Relaxed structures from a DFT study of interstitial H near the interface of SiO2 on Si(111)

They can include metastable forms and reference structures, such as a clean host or a free molecule. Learned potentials proposed many of the starting structures, and made any amorphous part.

A periodic cell (H13O170Si364, charge +1), relaxed in HSE06:
547
Lattice="11.5491 13.3358 0 -11.5491 13.3358 0 -0.2515 0.7446 30.4363" pbc="T T T"
Si -2.013 3.629 0.552
Si -2.005 16.965 0.562
Si -0.141 0.286 0.704
Si 0.018 6.914 0.733
Si 3.758 6.945 0.738
Si -5.953 10.333 0.689
Si -1.968 10.259 0.685
Si 1.846 10.283 0.736
Si 5.597 10.337 0.693
Si 7.604 13.548 0.65
Si -3.918 13.562 0.692
Si -0.104 13.614 0.708
Si 1.955 16.795 0.746
Si 0.033 20.244 0.736
Si 3.752 20.261 0.737
Si -1.975 23.591 0.674
Si 1.851 23.602 0.714
Si 1.941 3.482 0.789
Si 3.769 13.732 0.787
Si 5.673 16.938 0.827
Si -5.856 16.954 0.843
Si -3.937 6.861 0.851
Si -7.743 13.723 0.901
Si -3.927 20.204 0.86
Si -0.101 2.511 1.447
Si -3.963 9.174 1.359
Si 7.582 9.177 1.368
Si -9.717 12.519 1.406
Si -3.89 15.816 1.431
Si -0.089 15.844 1.441
Si 7.648 15.805 1.401
Si 1.894 5.75 1.497
Si -1.941 5.811 1.482
Si -7.799 9.149 1.521
Si -0.059 9.145 1.504
Si 3.749 9.161 1.531
Si -5.837 12.509 1.541
Si -1.996 12.469 1.493
Si 1.852 12.522 1.457
Si 5.668 12.53 1.501
Si 9.525 12.465 1.488
Si -1.934 19.149 1.486
Si 1.894 19.059 1.494
Si -0.063 22.48 1.494
Si -5.884 19.173 1.593
Si 5.662 19.155 1.584
Si 3.819 15.842 1.756
Si -7.723 15.875 1.766
Si -0.083 2.498 3.825
Si -1.968 5.804 3.838
Si -3.937 9.16 3.76
Si 7.614 9.162 3.765
Si -9.695 12.508 3.8
Si -2.001 12.483 3.845
Si 1.847 12.501 3.826
Si 9.54 12.48 3.839
Si -3.898 15.816 3.813
Si -0.077 15.832 3.82
Si 7.644 15.811 3.789
Si -1.96 19.142 3.842
Si -0.073 22.48 3.842
Si 1.869 5.783 3.86
Si -0.076 9.145 3.851
Si -7.777 9.15 3.866
Si 3.772 9.155 3.874
Si -5.857 12.5 3.894
Si 5.687 12.501 3.856
Si 1.871 19.111 3.855
Si -5.864 19.162 3.922
Si 5.682 19.158 3.914
Si 3.79 15.826 4.045
Si -7.757 15.823 4.059
Si -3.909 4.7 4.601
Si -0.062 4.701 4.65
Si -2.016 8.042 4.597
Si 1.85 8.023 4.622
Si -5.838 8.059 4.635
Si 5.711 8.064 4.64
Si -7.792 11.381 4.635
Si -3.922 11.361 4.616
Si -0.07 11.375 4.619
Si 3.763 11.387 4.64
Si 7.614 11.366 4.611
Si -1.987 14.708 4.623
Si 9.552 14.706 4.614
Si -3.904 18.044 4.61
Si -2.014 21.381 4.597
Si 1.849 21.352 4.614
Si -0.07 24.714 4.6
Si 3.778 4.727 4.729
Si -9.727 14.703 4.66
Si -5.801 14.71 4.688
Si 1.825 14.703 4.665
Si 5.743 14.704 4.673
Si -0.058 18.033 4.652
Si 3.778 18.057 4.73
Si -3.911 4.708 6.96
Si -0.066 4.704 6.997
Si -2.008 8.04 6.968
Si 1.852 8.029 6.973
Si -5.839 8.054 6.99
Si 5.711 8.055 6.994
Si -7.785 11.379 6.996
Si -3.921 11.363 6.976
Si -0.077 11.374 6.974
Si 3.769 11.38 6.998
Si 7.627 11.364 6.97
Si -9.718 14.696 7.018
Si -5.823 14.701 7.029
Si -1.994 14.707 6.982
Si 1.832 14.699 7.02
Si 5.726 14.699 7.016
Si 9.551 14.706 6.975
Si -3.908 18.047 6.967
Si -0.064 18.039 6.999
Si -2.004 21.378 6.968
Si 1.853 21.364 6.967
Si -0.073 24.712 6.961
Si 3.779 4.714 7.055
Si 3.78 18.05 7.054
Si -0.093 0.247 7.787
Si -1.998 3.595 7.753
Si 1.848 3.59 7.788
Si -3.924 6.927 7.771
Si -0.074 6.934 7.759
Si 3.783 6.945 7.779
Si -5.849 10.273 7.773
Si -1.995 10.259 7.768
Si 1.84 10.252 7.754
Si 5.702 10.274 7.777
Si -7.771 13.6 7.789
Si -3.904 13.578 7.777
Si -0.09 13.583 7.792
Si 3.78 13.602 7.788
Si 7.642 13.578 7.774
Si -5.822 16.936 7.768
Si -1.995 16.932 7.758
Si 1.85 16.926 7.793
Si 5.726 16.932 7.765
Si -3.921 20.267 7.774
Si -0.072 20.27 7.759
Si 3.782 20.28 7.778
Si -1.993 23.599 7.76
Si 1.837 23.586 7.751
Si -1.998 3.6 10.101
Si 1.851 3.592 10.134
Si -3.926 6.931 10.136
Si -0.062 6.934 10.117
Si 3.782 6.932 10.123
Si 1.831 10.243 10.106
Si -5.847 10.27 10.13
Si -1.994 10.264 10.133
Si 5.705 10.27 10.132
Si -3.916 13.577 10.126
Si -0.097 13.581 10.147
Si 7.632 13.578 10.123
Si 11.452 13.581 10.143
Si -5.817 16.932 10.11
Si -1.996 16.937 10.105
Si 1.852 16.929 10.137
Si 5.732 16.931 10.107
Si -3.923 20.269 10.139
Si -0.061 20.27 10.118
Si 3.782 20.268 10.122
Si -1.991 23.602 10.127
Si 1.83 23.578 10.105
Si -7.773 13.6 10.154
Si 3.778 13.601 10.152
Si -0.088 2.482 10.884
Si -1.984 5.826 10.883
Si 1.864 5.816 10.909
Si -0.086 9.141 10.944
Si -7.782 9.156 10.878
Si -3.916 9.162 10.914
Si 3.768 9.156 10.878
Si -9.711 12.458 10.883
Si -5.841 12.484 10.933
Si 1.841 12.459 10.884
Si 5.709 12.485 10.933
Si -7.747 15.85 10.888
Si -3.9 15.801 10.887
Si -0.086 15.818 10.887
Si 7.648 15.8 10.886
Si 3.803 15.85 10.89
Si -5.853 19.143 10.911
Si 5.694 19.141 10.91
Si -1.983 19.163 10.886
Si 1.865 19.153 10.912
Si -3.913 22.5 10.914
Si -0.087 22.476 10.945
Si -2.019 12.475 10.961
Si 9.529 12.476 10.959
Si -0.083 2.483 13.225
Si -1.967 5.829 13.228
Si 3.762 9.152 13.216
Si -9.721 12.441 13.226
Si 1.83 12.442 13.227
Si -3.887 15.796 13.233
Si -0.081 15.82 13.227
Si 7.662 15.795 13.232
Si -7.732 15.876 13.232
Si 3.818 15.877 13.235
Si -1.967 19.167 13.232
Si 3.76 22.488 13.216
Si 1.876 5.813 13.268
Si -0.1 9.13 13.319
Si -3.912 9.165 13.274
Si -5.845 12.485 13.297
Si -2.046 12.483 13.333
Si 5.704 12.486 13.297
Si 9.503 12.484 13.332
Si -5.861 19.129 13.268
Si 5.687 19.129 13.268
Si 1.877 19.15 13.272
Si -3.91 22.502 13.275
Si -0.102 22.466 13.322
Si -9.662 14.705 13.832
Si 1.888 14.705 13.835
Si -3.885 4.694 13.928
Si -5.854 8.042 13.943
Si 5.696 8.042 13.942
Si -3.885 18.03 13.93
Si -0.053 4.7 14.016
Si 1.867 8.032 14.044
Si -7.783 11.356 14.019
Si 3.768 11.357 14.019
Si -5.832 14.737 14.018
Si 5.718 14.738 14.021
Si -0.053 18.037 14.019
Si 1.866 21.369 14.048
Si -2.037 8.01 14.125
Si -0.119 11.37 14.063
Si -1.974 14.721 14.109
Si 9.574 14.72 14.11
Si -2.038 21.347 14.132
Si -0.12 24.705 14.065
Si -3.96 11.353 14.181
Si 7.589 11.353 14.18
Si -7.779 18.062 14.178
Si 3.77 18.063 14.181
Si -9.622 14.68 16.114
Si 1.928 14.681 16.116
Si -3.86 17.992 16.243
Si 7.69 17.992 16.24
Si -5.858 8.04 16.258
Si 5.69 8.038 16.257
Si -0.021 4.71 16.362
Si 1.877 8.034 16.396
Si -7.815 11.342 16.363
Si 3.735 11.343 16.363
Si -0.179 11.362 16.42
Si -5.835 14.745 16.359
Si 5.714 14.747 16.363
Si -0.02 18.046 16.365
Si 1.877 21.37 16.401
Si -0.181 24.696 16.422
Si -2.075 7.943 16.518
Si -1.943 14.743 16.499
Si 9.604 14.742 16.501
Si -2.078 21.279 16.528
Si -4.005 11.33 16.6
Si 7.541 11.33 16.598
Si -7.78 18.068 16.622
Si 3.77 18.071 16.626
Si -7.752 13.582 17.018
Si 3.798 13.583 17.022
Si 1.815 3.449 17.142
Si -4.1 6.788 17.148
Si 1.764 10.273 17.082
Si -11.479 13.621 17.054
Si 0.071 13.622 17.056
Si 1.817 16.785 17.146
Si -5.751 16.975 17.149
Si 1.762 23.609 17.087
Si -1.933 3.678 17.226
Si -0.04 6.925 17.161
Si -3.936 13.642 17.158
Si 7.61 13.64 17.163
Si -1.933 17.014 17.227
Si 5.8 16.979 17.152
Si -4.105 20.12 17.155
Si -0.041 20.261 17.164
Si 3.85 7.051 17.298
Si -5.994 10.155 17.265
Si -2.062 10.161 17.298
Si 5.554 10.153 17.264
Si 3.853 20.39 17.304
Si -2.067 23.5 17.303
H -7.807 13.618 18.497
H 3.741 13.618 18.5
O -10.996 13.792 18.632
O 0.55 13.794 18.634
O 1.526 2.994 18.72
O -4.632 6.466 18.7
O 1.649 10.302 18.713
O 1.529 16.328 18.722
O -4.649 19.795 18.704
O 1.646 23.64 18.718
O -4.114 13.864 18.783
O 7.429 13.855 18.787
O -5.415 17.208 18.758
O 6.141 17.217 18.758
O -1.817 3.914 18.863
O 4.135 7.443 18.901
O 5.244 9.847 18.877
O -6.305 9.855 18.879
O -2.006 9.94 18.944
O -1.821 17.249 18.864
O 4.141 20.787 18.905
O -2.019 23.296 18.951
Si 0.171 6.825 19.491
Si -10.347 14.967 19.536
Si 1.202 14.967 19.54
Si 0.169 20.158 19.494
Si -4.991 18.5 19.647
Si 6.567 18.51 19.644
Si -7.008 8.736 19.848
Si 4.538 8.727 19.843
H 1.215 5.845 19.867
H 1.209 19.176 19.874
O -1.287 6.274 20.033
O -1.293 19.61 20.033
O 0.608 8.285 20.103
Si 1.617 9.563 20.137
O -3.563 11.672 20.069
O 7.968 11.678 20.107
Si -3.516 13.277 20.144
O 0.607 21.619 20.102
Si 1.615 22.897 20.14
Si -2.021 4.825 20.198
Si 8.027 13.284 20.156
Si -2.026 18.161 20.198
O -2.01 13.794 20.347
O 9.542 13.787 20.337
O -9 14.439 20.257
O 2.543 14.433 20.265
Si -2.643 10.38 20.361
Si -2.655 23.72 20.374
O -3.612 4.909 20.455
O 3.143 9.195 20.512
O -3.618 18.243 20.454
O 3.143 22.534 20.514
O 0.135 1.897 20.713
O 0.132 15.238 20.713
O -6.235 18.682 20.684
O 5.322 18.712 20.671
O -6.017 8.512 21.133
O 5.529 8.491 21.126
O -3.561 9.251 21.052
O -3.566 22.578 21.054
O 1.12 10.653 21.209
O 1.114 23.983 21.215
O -1.492 10.723 21.417
O -4.36 13.779 21.389
O 7.202 13.824 21.398
Si -0.906 14.23 21.431
Si 10.641 14.225 21.425
O -1.499 24.053 21.428
O -1.4 4.158 21.512
O -1.411 17.495 21.515
O -6.779 14.737 21.552
O 4.764 14.729 21.551
Si -8.377 14.804 21.69
Si 3.168 14.801 21.698
O -0.153 12.9 21.941
O -0.156 26.233 21.939
Si -4.833 9.168 22.047
Si 6.705 9.156 22.043
Si -0.115 11.289 22.007
Si -0.12 24.622 22.011
O -8.832 16.296 22.135
O 2.718 16.297 22.136
Si -6.362 18.824 22.29
Si 5.196 18.846 22.278
Si -5.51 14.213 22.383
Si 6.033 14.219 22.392
O 1.389 6.811 22.595
O -5.229 10.632 22.619
O 6.304 10.616 22.611
O -1.524 15.118 22.644
O 10.016 15.113 22.635
O 1.399 20.164 22.593
O -4.907 6.093 22.677
O -4.916 19.405 22.69
O 3.94 6.42 22.769
O -8.897 13.776 22.838
O 2.644 13.779 22.849
O 3.948 19.775 22.762
Si -1.118 3.339 22.857
Si -1.112 16.682 22.859
H 0.609 7.228 22.96
H 0.612 20.561 22.965
O -6.436 17.429 23.112
O 5.127 17.443 23.076
O 0.425 16.775 23.246
O 0.42 3.412 23.255
O -5.964 12.993 23.31
O 5.588 12.977 23.291
O -4.437 8.405 23.441
O -4.911 15.347 23.352
O 6.6 15.342 23.388
O -4.458 21.727 23.439
Si 1.983 3.381 23.52
O 0.015 10.825 23.535
Si 1.989 16.726 23.521
O 0.012 24.168 23.543
Si 2.549 6.331 23.615
Si 2.56 19.678 23.611
Si -5.506 11.577 23.891
Si 6.04 11.565 23.884
Si -4.517 6.895 24.005
Si -4.526 20.221 24.008
O -1.863 4.011 24.108
O 2.437 4.798 24.081
Si -5.524 16.593 24.141
Si 5.994 16.611 24.149
O -1.86 17.35 24.112
O 2.45 18.145 24.071
Si -9.279 14.037 24.394
Si 2.268 14.044 24.408
O -3.123 6.325 24.63
O -3.123 19.666 24.623
O -10.797 13.6 24.667
O 0.752 13.598 24.687
O -9.193 15.625 24.657
O 2.341 15.632 24.657
O -6.727 11.058 24.807
O 4.819 11.056 24.802
O -4.319 17.396 24.821
O 7.223 17.394 24.816
O -4.224 11.773 24.878
O 7.33 11.75 24.861
H -1.694 13.098 24.875
H 9.856 13.101 24.881
O 2.3 24.207 24.949
O 2.373 7.132 25.021
Si 0.72 10.573 24.951
O 2.297 10.879 24.951
O 2.377 20.479 25.018
Si 0.72 23.907 24.954
Si -2.903 4.76 25.055
Si -2.894 18.106 25.055
O -5.739 19.949 25.073
O 5.808 19.969 25.055
O 0.591 9.013 25.292
O 0.583 22.349 25.296
O -8.251 13.245 25.356
O 3.304 13.248 25.356
O -6.456 16.101 25.378
O 5.024 16.19 25.369
Si -8.007 11.661 25.58
Si 3.544 11.664 25.582
Si -0.443 13.049 25.628
Si -0.435 26.388 25.619
O -0.005 11.532 26.029
O 0.012 24.878 26.034
Si 1.473 7.931 26.095
Si 1.473 21.267 26.095
Si -4.034 11.993 26.469
Si 7.534 11.983 26.452
O -2.434 4.645 26.603
O -2.439 18.01 26.605
Si -5.81 19.583 26.65
Si 5.734 19.614 26.636
O 7.515 13.549 26.84
O -2.625 11.346 26.933
O 8.937 11.309 26.905
O -4.106 13.565 26.869
O 10.986 13.951 26.947
Si -6.486 16.568 26.911
Si 5.084 16.595 26.93
O 0.343 7.14 26.97
O -0.601 13.93 26.963
O -5.78 18.007 27.038
O 5.779 18.055 27.034
O 0.347 20.467 26.968
O -4.506 7.025 27.17
O 2.48 8.573 27.189
O 3.76 11.441 27.174
O -7.794 11.461 27.178
O -4.488 20.288 27.195
O 2.467 21.928 27.193
O 4.378 6.78 27.297
O -5.199 11.257 27.277
O 6.363 11.268 27.271
O 4.371 20.159 27.272
O -7.981 16.656 27.519
O 3.629 16.645 27.601
O 5.93 15.485 27.729
O -0.599 3.14 27.808
O -0.927 9.389 27.79
O -5.796 15.405 27.845
O 8.505 15.742 27.8
O -3.243 15.85 27.76
O -0.708 16.426 27.814
O -0.923 22.708 27.793
Si -2.118 3.71 27.884
O 1.534 15.138 27.924
Si -2.185 17.057 27.887
Si 3.772 8.078 28.024
O 4.899 9.223 28.007
Si -6.549 10.845 28.014
Si 5.015 10.83 27.997
Si -4.314 14.701 27.987
Si 7.308 14.695 27.957
Si 3.751 21.422 28.034
Si -0.075 1.633 28.07
O -2.078 7.065 28.099
Si -0.644 7.805 28.077
O -6.682 9.245 28.071
Si -2.244 10.287 28.094
Si -0.056 14.967 28.053
O -10.003 15.06 28.055
O -2.065 20.382 28.123
Si -0.633 21.127 28.083
Si -2.249 23.6 28.08
O -3.482 9.249 28.233
O -3.486 22.557 28.202
Si -3.575 7.639 28.295
Si -3.566 20.95 28.303
Si 2.672 15.977 28.701
Si -8.923 16.061 28.653
H -7.013 14.916 29.098
O -2.31 4.426 29.327
O -2.36 17.758 29.339
O 7.322 14.085 29.449
O -0.54 1.062 29.499
O 0.006 7.638 29.539
O 3.395 7.694 29.534
O -2.082 11.095 29.478
O 5.062 11.329 29.522
O -6.495 11.398 29.525
O -4.259 14.113 29.481
O -0.462 14.384 29.502
O 0.025 20.968 29.542
O 3.369 21.008 29.534
O -2.101 24.409 29.466
O 2.016 3.84 29.617
O 3.478 14.908 29.623
O -7.886 14.989 29.556
O 1.983 17.161 29.588
O -4.262 7.246 29.684
H 1.609 10.988 29.681
O -4.26 20.583 29.695
H 1.613 24.308 29.659
H -6.275 17.688 29.797
H 5.265 17.699 29.784
